Relaxed crystal structures

YB2C (Pbam), relaxed in r2SCAN+rVV10:
{"group": "Pbam", "cell": {"a": 6.724, "b": 6.834, "c": 3.727}, "sites": [["Y", "4g", 0.1881, 0.193, 0], ["B", "4h", 0.0969, 0.9055, 0.5], ["B", "4h", 0.152, 0.4671, 0.5], ["C", "4h", 0.0417, 0.6775, 0.5]]}

Y2FeC4 (Ibam), relaxed in r2SCAN+rVV10:
{"group": "Ibam", "cell": {"a": 7.426, "b": 9.63, "c": 4.999}, "sites": [["Y", "8j", 0.3422, 0.1441, 0], ["Fe", "4a", 0, 0, 0.25], ["C", "8j", 0.1631, 0.9219, 0], ["C", "8j", 0.3356, 0.8711, 0]]}

Y2FeC4 (Ibam), relaxed in PBE:
{"group": "Ibam", "cell": {"a": 7.464, "b": 9.662, "c": 5.031}, "sites": [["Y", "8j", 0.343, 0.1441, 0], ["Fe", "4a", 0, 0, 0.25], ["C", "8j", 0.1643, 0.922, 0], ["C", "8j", 0.3362, 0.8713, 0]]}

Y2C6Sb (P-3m1), relaxed in r2SCAN+rVV10:
{"group": "P-3m1", "cell": {"a": 4.354, "c": 7.75}, "sites": [["C", "6g", 0.3329, 0, 0], ["Y", "2d", "1/3", "2/3", 0.282], ["Sb", "1b", 0, 0, 0.5]]}

YC6Te (P3m1), relaxed in r2SCAN+rVV10:
{"group": "P3m1", "cell": {"a": 4.297, "c": 7.396}, "sites": [["C", "6e", 0.3331, 0.0001, 0], ["Y", "1a", 0, 0, 0.3099], ["Te", "1b", "1/3", "2/3", 0.5279]]}

YC6Te2 (P-3m1), relaxed in r2SCAN+rVV10:
{"group": "P-3m1", "cell": {"a": 4.247, "c": 10.763}, "sites": [["C", "6g", 0.3333, 0, 0], ["Te", "2d", "1/3", "2/3", 0.3314], ["Y", "1b", 0, 0, 0.5]]}

Y2C6Te3 (P-3m1), relaxed in r2SCAN+rVV10:
{"group": "P-3m1", "cell": {"a": 4.271, "c": 14.485}, "sites": [["C", "6g", 0.3333, 0, 0], ["Te", "2d", "2/3", "1/3", 0.2479], ["Y", "2d", "1/3", "2/3", 0.3602], ["Te", "1b", 0, 0, 0.5]]}

Y2C12Te3 (P-3), relaxed in r2SCAN+rVV10:
{"group": "P-3", "cell": {"a": 4.263, "c": 17.844}, "sites": [["C", "2c", 0, 0, 0.0939], ["C", "2d", "1/3", "2/3", 0.0939], ["C", "2d", "2/3", "1/3", 0.0934], ["C", "6g", 0.3334, 0, 0.0938], ["Te", "2d", "2/3", "1/3", 0.295], ["Y", "2d", "1/3", "2/3", 0.3863], ["Te", "1b", 0, 0, 0.5]]}

Y2SnC6 (P-3m1), relaxed in r2SCAN+rVV10:
{"group": "P-3m1", "cell": {"a": 4.349, "c": 7.802}, "sites": [["C", "6g", 0.3328, 0, 0], ["Y", "2d", "1/3", "2/3", 0.289], ["Sn", "1b", 0, 0, 0.5]]}

Y2C6Te3 (P-3m1), relaxed in r2SCAN:
{"group": "P-3m1", "cell": {"a": 4.277, "c": 15.004}, "sites": [["C", "6g", 0.3333, 0, 0], ["Te", "2d", "2/3", "1/3", 0.2554], ["Y", "2d", "1/3", "2/3", 0.364], ["Te", "1b", 0, 0, 0.5]]}
